Relaxed structures: Fm-3m NaBr(100) on Fd-3m C(110)

3 cells of NaBr(100) on 6 of C(110), with [011] along [1-1-2]; the film is strained by +4.7% and −1.3% in the plane and −0.5% along its normal. The learned potential PET-MAD placed the film on the substrate, for up to three pairs of terminations. DFT then relaxed up to 6 Å on each side of the interface, with the rest of the substrate held and the rest of the film rigid, and the same atoms of each slab alone.

The interface (21 Br, 132 C, 12 H and 21 Na atoms), relaxed in r2SCAN+rVV10:
186
Lattice="2.5165 3.5588 0 -10.0658 7.1176 0 0 0 48" pbc="T T F"
H -0.001 1.197 7.008
H -3.775 3.25 7.009
H -1.259 3.25 7.009
H 1.258 3.25 7.009
H -5.034 4.755 7.008
H -2.518 4.755 7.008
H -0.001 4.755 7.008
H -8.808 6.809 7.009
H -6.292 6.809 7.009
H -3.775 6.809 7.009
H -7.551 8.314 7.008
H -5.034 8.314 7.008
C -2.517 1.797 7.92
C 0 1.797 7.92
C -1.258 2.65 7.92
C 1.258 2.65 7.92
C -7.55 5.356 7.92
C -5.033 5.356 7.92
C -2.517 5.356 7.92
C -6.291 6.209 7.92
C -3.775 6.209 7.92
C -1.258 6.209 7.92
C -7.55 8.915 7.92
C -6.291 9.768 7.92
C 0 0.886 9.149
C -3.775 3.561 9.148
C -1.259 3.561 9.148
C 1.258 3.561 9.148
C -5.033 4.444 9.149
C -2.517 4.444 9.149
C 0 4.444 9.149
C -8.808 7.12 9.148
C -6.292 7.12 9.148
C -3.775 7.12 9.148
C -7.55 8.003 9.149
C -5.033 8.003 9.149
C 0 1.778 10.404
C -1.259 2.669 10.404
C 1.258 2.669 10.404
C -5.033 5.337 10.404
C -2.516 5.337 10.404
C 0 5.337 10.404
C -6.292 6.227 10.404
C -3.775 6.227 10.404
C -1.259 6.227 10.404
C -7.549 8.896 10.404
C -5.033 8.896 10.404
C -6.292 9.786 10.404
C 0 0.89 11.659
C -3.775 3.559 11.659
C -1.258 3.559 11.659
C 1.258 3.559 11.659
C -5.033 4.449 11.659
C -2.517 4.449 11.659
C 0 4.449 11.659
C -8.808 7.118 11.659
C -6.291 7.118 11.659
C -3.775 7.118 11.659
C -7.549 8.007 11.659
C -5.033 8.007 11.659
C -2.516 1.779 12.917
C 0 1.779 12.917
C -3.775 2.669 12.917
C -1.258 2.669 12.917
C 1.258 2.669 12.917
C -7.549 5.338 12.917
C -5.033 5.338 12.917
C -2.517 5.338 12.917
C -8.808 6.228 12.917
C -6.291 6.228 12.917
C -3.775 6.228 12.917
C -7.549 8.897 12.917
C 0 0.89 14.175
C -3.775 3.559 14.175
C -1.258 3.559 14.175
C 1.258 3.559 14.175
C -5.033 4.449 14.175
C -2.517 4.449 14.175
C 0 4.449 14.175
C -8.808 7.118 14.175
C -6.291 7.118 14.175
C -3.775 7.118 14.175
C -7.549 8.007 14.175
C -5.033 8.007 14.175
C -2.516 1.779 15.433
C 0 1.779 15.433
C -3.775 2.669 15.433
C -1.258 2.669 15.433
C 1.258 2.669 15.433
C -7.549 5.338 15.433
C -5.033 5.338 15.433
C -2.517 5.338 15.433
C -8.808 6.228 15.433
C -6.291 6.228 15.433
C -3.775 6.228 15.433
C -7.549 8.897 15.433
C 0 0.89 16.691
C -3.775 3.559 16.691
C -1.258 3.559 16.691
C 1.258 3.559 16.691
C -5.033 4.449 16.691
C -2.517 4.449 16.691
C 0 4.449 16.691
C -8.808 7.118 16.691
C -6.291 7.118 16.691
C -3.775 7.118 16.691
C -7.549 8.007 16.691
C -5.033 8.007 16.691
C -2.516 1.783 17.944
C -0.001 1.782 17.945
C -1.258 2.667 17.948
C 1.257 2.665 17.944
C -7.55 5.344 17.943
C -5.033 5.341 17.947
C -2.516 5.341 17.942
C -6.291 6.226 17.945
C -3.775 6.225 17.946
C -1.258 6.225 17.942
C -7.55 8.899 17.945
C -6.293 9.784 17.945
C 0.004 0.853 19.24
C -3.774 3.594 19.236
C -1.257 3.59 19.237
C 1.259 3.594 19.243
C -5.032 4.418 19.238
C -2.514 4.413 19.235
C 0 4.414 19.238
C -8.804 7.149 19.236
C -6.29 7.153 19.238
C -3.771 7.153 19.24
C -7.548 7.975 19.234
C -5.03 7.972 19.241
C -2.514 1.887 20.29
C 0 1.884 20.292
C -1.257 2.57 20.314
C 1.261 2.556 20.282
C -5.031 5.44 20.31
C -2.515 5.443 20.286
C -7.548 5.451 20.28
C -6.287 6.126 20.295
C -3.772 6.119 20.291
C -1.256 6.121 20.282
C -7.544 8.993 20.308
C -6.293 9.685 20.302
Br 1.699 3.554 23.445
Na -7.97 7.619 23.496
Br -5.059 8.116 23.453
Na -1.255 2.917 23.554
Na -4.617 5.208 23.565
Br -1.675 5.85 23.633
Na 1.69 3.474 26.417
Br -7.961 7.613 26.41
Na -5.028 8.194 26.421
Br -1.226 2.872 26.463
Br -4.625 5.241 26.468
Na -1.666 5.836 26.487
Na -1.24 2.864 29.373
Br 1.696 3.458 29.373
Na -4.596 5.237 29.373
Br -1.66 5.83 29.373
Na -7.951 7.61 29.373
Br -5.015 8.203 29.373
Br -1.24 2.864 32.305
Na 1.696 3.458 32.305
Br -4.596 5.237 32.305
Na -1.66 5.83 32.305
Br -7.951 7.61 32.305
Na -5.015 8.203 32.305
Na -1.24 2.864 35.236
Br 1.696 3.458 35.236
Na -4.596 5.237 35.236
Br -1.66 5.83 35.236
Na -7.951 7.61 35.236
Br -5.015 8.203 35.236
Br -1.24 2.864 38.152
Na 1.707 3.464 38.19
Br -4.596 5.237 38.152
Na -1.648 5.837 38.19
Br -7.951 7.609 38.152
Na -5.003 8.209 38.19
Na -1.237 2.866 41.034
Na -4.592 5.238 41.034
Na -7.947 7.611 41.034
Br 1.698 3.457 41.158
Br -1.658 5.829 41.158
Br -5.013 8.202 41.158

The strained slab of Fm-3m NaBr(100) alone (21 Br and 21 Na atoms), relaxed in r2SCAN+rVV10:
42
Lattice="2.5165 3.5588 0 -10.0658 7.1176 0 0 0 30.72" pbc="T T F"
Br 1.729 3.435 6.506
Br -1.626 5.808 6.506
Br -4.982 8.18 6.506
Na -1.206 2.842 6.63
Na -4.561 5.215 6.63
Na -7.917 7.588 6.63
Br -1.208 2.842 9.514
Na 1.728 3.436 9.477
Br -4.564 5.215 9.514
Na -1.627 5.808 9.477
Br -7.919 7.588 9.514
Na -4.982 8.181 9.477
Na -1.209 2.842 12.429
Br 1.727 3.436 12.429
Na -4.564 5.215 12.429
Br -1.629 5.808 12.429
Na -7.92 7.588 12.429
Br -4.984 8.181 12.429
Br -1.209 2.842 15.361
Na 1.727 3.436 15.361
Br -4.564 5.215 15.361
Na -1.629 5.808 15.361
Br -7.92 7.588 15.361
Na -4.984 8.181 15.361
Na -1.209 2.842 18.292
Br 1.727 3.436 18.292
Na -4.564 5.215 18.292
Br -1.629 5.808 18.292
Na -7.92 7.588 18.292
Br -4.984 8.181 18.292
Br -1.209 2.842 21.208
Na 1.738 3.442 21.246
Br -4.564 5.215 21.208
Na -1.617 5.815 21.246
Br -7.92 7.587 21.208
Na -4.972 8.187 21.246
Na -1.205 2.844 24.09
Na -4.561 5.216 24.09
Na -7.916 7.589 24.09
Br 1.729 3.435 24.214
Br -1.627 5.807 24.214
Br -4.982 8.18 24.214
